Relaxed structures from a DFT study of these cases:
- an O vacancy near the interface of amorphous HfO2 on amorphous InGa3Zn2O8
- an O vacancy with added 2 F near the interface of amorphous HfO2 on amorphous InGa3Zn2O8

They can include metastable forms and reference structures, such as a clean host or a free molecule. Learned potentials proposed many of the starting structures, and made any amorphous part.

A periodic cell (F2Ga30Hf40In10O159Zn20), relaxed in HSE06:
261
Lattice="11 0 0 0 11 0 0 0 25.96" pbc="T T T"
F 8.149 1.633 0.028
Ga 0.903 4.844 0.058
O 6.219 8.387 0.052
Ga 1.772 9.444 0.583
O 4.333 0.03 0.68
O 1.038 1.631 0.654
O 4.487 5.769 0.738
O 10.258 5.905 0.922
O 0.382 8.218 0.858
O 3.4 8.503 0.89
Zn 4.773 1.93 1.02
O 7.732 10.114 1.198
In 10.061 2.515 1.301
O 1.808 5.525 1.578
O 7.178 5.825 1.679
Zn 7.294 0.882 1.815
Zn 7.017 7.925 1.786
In 9.764 9.802 1.794
O 1.048 10.427 1.998
O 6.276 2.633 2.129
Zn 5.68 4.595 2.062
Ga 4.494 9.805 2.095
Ga 0.515 6.789 2.191
Ga 1.608 1.315 2.345
O 9.372 0.904 2.448
O 3.314 2.105 2.372
In 3.464 6.788 2.415
O 8.904 7.828 2.351
Ga 8.9 5.656 2.507
O 8.964 3.778 2.57
O 0.691 3.086 2.652
Zn 2.606 3.91 2.778
O 5.213 8.107 2.854
O 5.806 0.038 3.048
O 1.734 7.847 3.092
O 4.238 4.971 3.387
O 10.595 5.898 3.545
O 3.338 10.207 3.475
Zn 7.579 2.975 3.6
Ga 1.512 9.633 3.725
Zn 4.169 1.007 3.827
Ga 0.182 4.209 4.041
O 10.272 9.649 3.953
O 1.193 0.749 4.163
O 8.184 6.039 4.291
In 10.105 0.807 4.507
In 9.052 7.948 4.489
Ga 6.782 10.614 4.526
O 1.918 4.449 4.666
Ga 5.414 7.87 4.718
O 7.082 8.847 4.725
O 3.511 6.99 4.878
O 8.063 0.922 4.976
O 10.238 3.016 5.084
O 6.618 3.562 5.102
Ga 3.527 5.151 5.199
O 3.692 1.948 5.375
Ga 7.226 5.196 5.562
O 1.593 9.28 5.575
O 5.881 6.417 5.717
O 5.886 0.238 6.003
In 1.912 1.228 6.089
Zn 5.075 2.932 6.209
Ga 2.779 8.067 6.163
O 9.736 7.891 6.447
O 4.593 8.703 6.38
O 10.808 0.321 6.576
Zn 0.005 9.317 6.694
Ga 7.471 1.111 6.784
Ga 10.441 3.395 6.857
O 4.11 4.569 6.862
Ga 4.761 10.385 7.146
O 10.548 5.146 7.317
O 7.954 5.188 7.28
O 1.043 2.628 7.354
Zn 5.678 7.226 7.421
O 3.028 10.958 7.408
O 6.335 2.327 7.586
O 9.086 2.313 7.602
Ga 9.129 6.618 7.628
O 2.07 7.433 7.727
O 8.312 10.753 7.802
Ga 9.92 0.631 8.217
O 7.419 7.648 8.228
Zn 0.944 5.902 8.286
O 5.792 10.405 8.644
In 7.692 3.613 8.692
O 0.415 9.797 8.672
Ga 4.22 4.675 8.795
O 4.566 6.661 8.904
Ga 7.46 9.409 8.866
Ga 2.207 10.317 8.931
Zn 1.799 2.658 9.043
Zn 5.485 1.548 9.202
O 3.789 2.875 9.157
O 10.208 6.9 9.219
Ga 2.874 7.385 9.468
O 6.022 4.634 9.584
O 2.391 5.459 9.605
O 3.473 9.171 9.609
O 1.968 0.772 9.979
O 9.916 0.984 10.041
Ga 10.732 8.683 10.024
O 7.193 2.055 10.098
O 8.957 9.315 10.132
In 6.329 6.638 10.209
O 8.878 4.157 10.444
O 6.439 8.82 10.485
O 1.353 7.823 10.605
Ga 9.566 5.864 10.681
Ga 4.89 9.892 10.68
O 4.848 0.713 10.795
O 1.129 3.143 10.767
Ga 8.32 0.934 11.018
Zn 0.5 0.441 11.142
In 3.326 1.988 11.22
O 8.156 6.85 11.172
Ga 1.85 4.795 11.416
Zn 7.257 3.474 11.57
O 3.541 4.008 11.699
O 10.985 5.322 11.688
Ga 7.963 8.801 11.682
O 0.101 9.59 11.85
O 5.083 6.667 11.874
In 10.289 3.141 12.036
O 7.704 10.678 12.202
O 4.551 9.378 12.391
O 8.37 2.095 12.502
Ga 4.731 5.05 12.532
Ga 1.141 8.021 12.493
O 10.981 1.283 12.812
O 2.116 6.306 12.822
O 2.799 0.924 12.911
O 6.235 4.117 12.974
Zn 5.702 8.051 13.191
O 1.274 3.706 13.331
O 10.599 7.396 13.402
O 7.608 8.232 13.365
Zn 10.387 10.406 13.459
Zn 3.457 10.207 13.618
O 9.704 4.197 13.802
Hf 0.253 5.508 13.868
O 2.113 8.6 14.049
Hf 7.418 0.785 14.083
Hf 1.558 1.921 14.098
O 4.304 5.224 14.375
Zn 8.921 7.433 14.526
O 5.731 2.01 14.695
Hf 3.18 6.902 14.708
O 8.933 10.669 14.72
Hf 5.749 3.999 15.039
O 4.917 7.918 14.961
O 0.548 10.801 15.045
O 8.47 2.118 15.327
O 6.126 10.598 15.251
O 1.662 5.655 15.361
O 3.027 2.42 15.476
O 3.3 10.561 15.513
O 7.338 5.035 15.59
O 10.08 5.932 15.608
O 0.385 2.207 15.737
Hf 9.146 4.065 15.809
Hf 9.947 0.84 16.093
Hf 4.604 0.965 16.093
O 7.946 7.855 16.147
Hf 1.57 9.439 16.13
Hf 6.16 8.836 16.416
O 2.695 7.654 16.592
O 10.992 8.096 16.688
O 5.407 3.945 17.021
Hf 1.831 2.989 17.128
O 10.962 4.112 17.054
Hf 0.683 6.193 17.073
O 10.101 10.365 17.475
O 5.95 1.197 17.583
O 5.482 7.173 17.55
O 8.454 4.262 17.714
Hf 9.128 8.473 17.72
Hf 6.853 5.604 17.791
O 9.522 1.82 17.864
O 3.502 1.861 17.852
O 4.931 9.703 17.89
O 7.482 9.672 17.871
O 2.159 10.051 17.87
O 2.171 4.824 18.003
Hf 3.668 8.073 18.43
O 1.056 1.774 18.512
O 8.239 6.828 18.672
Hf 5.272 2.821 18.78
Hf 10.078 3.629 18.897
O 10.755 5.754 18.907
O 1.645 7.512 18.993
Hf 10.035 0.392 19.23
Hf 6.382 10.912 19.176
Hf 2.679 0.479 19.265
O 6.107 4.727 19.415
O 10.116 8.418 19.524
O 3.818 6.424 19.641
O 6.905 2.077 19.777
O 4.629 0.916 19.947
Hf 1.759 5.61 19.913
O 3.268 9.415 20.075
O 0.761 10.779 20.119
O 8.323 10.783 20.083
O 0.731 3.883 20.32
O 8.873 4.508 20.264
O 9.877 2.051 20.42
O 4.185 3.439 20.401
Hf 9.448 6.489 20.438
Hf 0.931 8.777 20.5
O 6.106 9.708 20.865
O 2.395 1.595 21.026
Hf 7.565 3.287 21.222
Hf 4.705 5.32 21.155
O 0.381 6.798 21.273
O 8.03 7.642 21.317
Hf 0.577 2.199 21.485
O 2.633 5.609 21.74
Hf 8.054 9.601 21.757
Hf 4.363 9.052 21.858
O 10.191 9.463 21.887
Hf 4.164 1.995 21.965
O 6.594 4.908 21.96
O 5.233 7.169 21.999
O 2.271 8.454 22.115
O 6.173 2.181 22.476
O 9.105 5.68 22.502
O 4.297 10.969 22.533
O 8.637 2.756 22.864
O 4.205 3.964 22.86
Hf 7.194 6.649 22.938
O 0.649 0.745 22.971
O 0.401 3.289 23.142
Hf 1.607 6.805 23.051
O 7.024 8.691 23.4
O 8.548 10.724 23.432
Hf 10.587 10.207 23.702
Hf 9.664 4.272 23.802
O 3.152 1.697 23.96
O 0.367 8.274 23.992
O 4.207 8.955 24.036
Hf 7.018 2.248 24.3
O 0.261 5.782 24.435
O 3.047 6.362 24.416
O 5.737 5.98 24.455
Hf 3.943 10.905 24.57
O 6.15 0.363 24.736
Hf 1.207 1.969 24.678
Hf 4.08 4.471 24.726
O 8.382 6.746 24.735
O 7.946 4.004 24.874
F 10.368 0.845 25.039
O 1.939 10.482 25.049
Hf 7.437 9.822 25.066
O 2.284 3.787 25.323
Hf 10.16 7.366 25.344
Hf 4.571 7.456 25.339
O 5.378 3.015 25.377
O 9.473 9.336 25.419
O 10.638 3.504 25.562
Zn 7.204 5.516 25.765

A periodic cell (F2Ga30Hf40In10O159Zn20, charge +2), relaxed in HSE06:
261
Lattice="11 0 0 0 11 0 0 0 25.96" pbc="T T T"
O 6.256 8.32 0.037
Ga 0.892 4.819 0.082
O 2.156 0.955 0.285
O 4.75 0.027 0.662
O 4.504 5.801 0.777
O 0.385 8.115 0.814
O 10.258 5.822 0.886
O 3.501 8.482 0.937
Zn 4.823 1.987 0.988
Ga 1.806 9.251 1.062
In 9.787 2.49 1.23
O 7.637 10.06 1.25
O 1.821 5.515 1.601
O 7.204 5.801 1.7
Zn 7.031 7.902 1.782
In 9.662 9.834 1.802
Zn 7.158 0.814 1.85
O 0.715 10.5 1.945
O 6.362 2.621 2.144
Ga 4.546 9.845 2.071
Zn 5.725 4.58 2.157
Ga 0.51 6.764 2.178
Ga 1.748 1.129 2.321
O 3.354 2.164 2.294
O 0.655 2.763 2.319
O 8.94 7.819 2.37
O 9.201 0.927 2.489
Ga 8.911 5.677 2.541
In 3.515 6.778 2.489
Zn 2.631 3.912 2.63
O 9.073 3.788 2.686
O 1.726 8.061 2.887
O 5.188 8.175 2.939
O 3.048 10.483 2.998
O 5.729 0.02 3.175
O 4.239 4.93 3.389
O 10.651 5.821 3.505
Zn 7.661 2.862 3.691
Zn 4.197 1.127 3.781
Ga 0.107 4.001 3.78
Ga 1.308 9.728 3.803
O 10.259 9.668 3.992
O 1.171 0.722 4.187
O 8.204 6.066 4.309
In 10.078 0.812 4.543
O 1.85 4.2 4.455
In 9.085 7.951 4.533
Ga 6.792 10.652 4.603
O 7.162 8.895 4.743
O 3.266 6.845 4.823
Ga 5.532 7.94 4.753
O 8.03 0.999 4.999
O 10.246 2.95 5.025
O 6.58 3.598 5.052
Ga 3.368 5.023 5.149
O 3.699 1.934 5.369
Ga 7.198 5.21 5.549
O 1.601 9.256 5.564
O 5.837 6.432 5.683
O 5.883 0.231 6.065
In 1.912 1.247 6.107
Ga 2.742 7.979 6.135
Zn 5.066 2.96 6.211
O 4.547 8.691 6.273
O 9.77 7.891 6.466
O 10.809 0.318 6.588
Ga 7.458 1.135 6.844
Ga 10.434 3.411 6.8
O 4.014 4.553 6.819
Zn 0.042 9.309 6.761
Ga 4.729 10.345 7.158
O 1.039 2.669 7.325
O 10.52 5.15 7.291
O 7.919 5.201 7.261
Zn 5.668 7.175 7.425
O 3.005 10.941 7.4
O 9.079 2.33 7.575
O 6.314 2.365 7.588
Ga 9.109 6.62 7.631
O 2.022 7.443 7.724
O 8.303 10.765 7.813
Ga 9.912 0.642 8.225
O 7.409 7.656 8.186
Zn 0.896 5.902 8.303
O 5.77 10.368 8.64
In 7.682 3.636 8.699
O 0.399 9.807 8.693
Ga 4.166 4.679 8.783
O 4.529 6.665 8.88
Ga 7.445 9.4 8.864
Ga 2.193 10.326 8.944
Zn 1.753 2.673 9.04
O 3.751 2.878 9.134
Zn 5.452 1.586 9.2
O 10.187 6.893 9.22
O 5.983 4.648 9.547
Ga 2.839 7.389 9.462
O 2.364 5.46 9.596
O 3.454 9.169 9.599
O 1.935 0.789 9.97
O 9.896 0.999 10.044
Ga 10.711 8.686 10.039
O 7.17 2.069 10.093
O 8.937 9.313 10.131
In 6.29 6.63 10.224
O 8.851 4.164 10.447
O 6.419 8.803 10.479
O 1.33 7.82 10.605
Ga 9.542 5.868 10.692
Ga 4.877 9.89 10.67
O 4.815 0.711 10.761
O 1.105 3.15 10.769
Ga 8.293 0.939 11.011
Zn 0.477 0.451 11.148
In 3.302 1.991 11.209
O 8.126 6.851 11.168
Ga 1.832 4.8 11.419
Zn 7.247 3.475 11.588
O 3.527 4.01 11.681
O 10.964 5.324 11.693
Ga 7.937 8.803 11.68
O 0.089 9.595 11.847
O 5.047 6.667 11.882
In 10.276 3.14 12.039
O 7.674 10.684 12.194
O 4.536 9.386 12.384
O 8.361 2.095 12.501
Ga 4.708 5.045 12.537
Ga 1.131 8.026 12.495
O 10.982 1.289 12.829
O 2.1 6.31 12.82
O 2.802 0.936 12.915
O 6.219 4.125 12.986
Zn 5.681 8.056 13.187
O 1.271 3.72 13.331
O 10.586 7.404 13.404
O 7.586 8.24 13.365
Zn 10.376 10.403 13.46
Zn 3.441 10.211 13.613
O 9.696 4.197 13.807
Hf 0.241 5.516 13.866
Hf 7.412 0.79 14.078
Hf 1.567 1.941 14.094
O 2.105 8.602 14.055
O 4.283 5.221 14.378
Zn 8.912 7.453 14.512
O 5.736 2.018 14.706
Hf 3.172 6.906 14.706
O 8.917 10.668 14.719
Hf 5.725 4.004 15.046
O 4.912 7.918 14.968
O 0.519 10.77 15.051
O 8.478 2.123 15.325
O 6.112 10.6 15.253
O 1.655 5.66 15.359
O 3.048 2.445 15.475
O 3.279 10.569 15.515
O 7.317 5.039 15.61
O 10.071 5.937 15.611
O 0.424 2.17 15.761
Hf 9.124 4.077 15.799
Hf 9.944 0.836 16.086
Hf 4.598 0.962 16.081
O 7.947 7.861 16.146
Hf 1.565 9.438 16.13
Hf 6.161 8.835 16.403
O 2.695 7.652 16.601
O 10.99 8.094 16.704
O 5.403 3.975 17.049
O 10.957 4.106 17.042
Hf 1.837 2.989 17.127
Hf 0.672 6.189 17.057
O 10.088 10.367 17.48
O 5.938 1.202 17.583
O 5.489 7.176 17.564
O 8.456 4.266 17.725
Hf 9.126 8.477 17.713
Hf 6.85 5.598 17.801
O 9.527 1.819 17.864
O 3.492 1.852 17.851
O 4.925 9.705 17.894
O 7.477 9.676 17.871
O 2.137 10.049 17.89
O 2.167 4.823 18.008
Hf 3.681 8.073 18.422
O 1.058 1.804 18.558
O 8.246 6.834 18.682
Hf 5.262 2.823 18.772
Hf 10.08 3.63 18.879
O 10.774 5.756 18.917
O 1.663 7.516 19.013
Hf 10.013 0.389 19.228
Hf 6.367 10.905 19.157
Hf 2.662 0.485 19.256
O 6.153 4.699 19.461
O 10.124 8.435 19.534
O 3.837 6.424 19.648
O 6.894 2.08 19.769
Hf 1.768 5.61 19.903
O 4.615 0.928 19.954
O 3.259 9.418 20.093
O 8.302 10.786 20.092
O 0.734 10.796 20.153
O 0.735 3.886 20.346
O 8.9 4.53 20.267
O 9.858 2.057 20.417
O 4.157 3.463 20.388
Hf 9.456 6.514 20.424
Hf 0.951 8.783 20.483
O 6.09 9.693 20.856
O 2.386 1.558 21.056
Hf 7.546 3.339 21.163
Hf 4.699 5.334 21.164
O 0.382 6.828 21.289
O 8.031 7.66 21.339
Hf 0.574 2.202 21.436
O 2.632 5.635 21.747
Hf 8.018 9.62 21.757
Hf 4.177 1.996 21.919
Hf 4.345 9.073 21.866
O 10.139 9.483 21.925
O 6.588 4.939 21.985
O 5.207 7.19 22.063
O 2.267 8.487 22.147
O 6.184 2.227 22.455
O 9.109 5.679 22.514
O 4.373 10.978 22.542
O 8.638 2.812 22.843
O 4.192 3.969 22.857
Hf 7.186 6.665 22.941
Hf 1.615 6.826 23.043
O 0.601 0.761 23.071
O 0.431 3.312 23.115
O 7.018 8.716 23.424
O 8.539 10.785 23.473
Hf 10.491 10.207 23.716
Hf 9.685 4.293 23.788
O 3.155 1.683 23.871
O 0.36 8.316 24.015
O 4.144 9.038 24.128
Hf 7.08 2.254 24.236
O 0.273 5.755 24.444
O 3.058 6.351 24.419
O 5.743 5.937 24.481
O 6.199 0.39 24.606
Hf 1.249 2.031 24.583
Hf 4.136 10.995 24.585
Hf 4.106 4.472 24.712
O 8.377 6.7 24.733
O 8.082 3.925 25.009
Hf 7.411 9.814 25.09
O 5.421 3.007 25.335
Hf 10.155 7.345 25.326
Hf 4.568 7.445 25.346
F 10.714 0.749 25.403
O 2.31 3.754 25.392
O 9.417 9.319 25.438
O 10.763 3.327 25.593
O 2.158 10.643 25.609
Zn 7.211 5.471 25.772
F 8.213 1.473 25.907
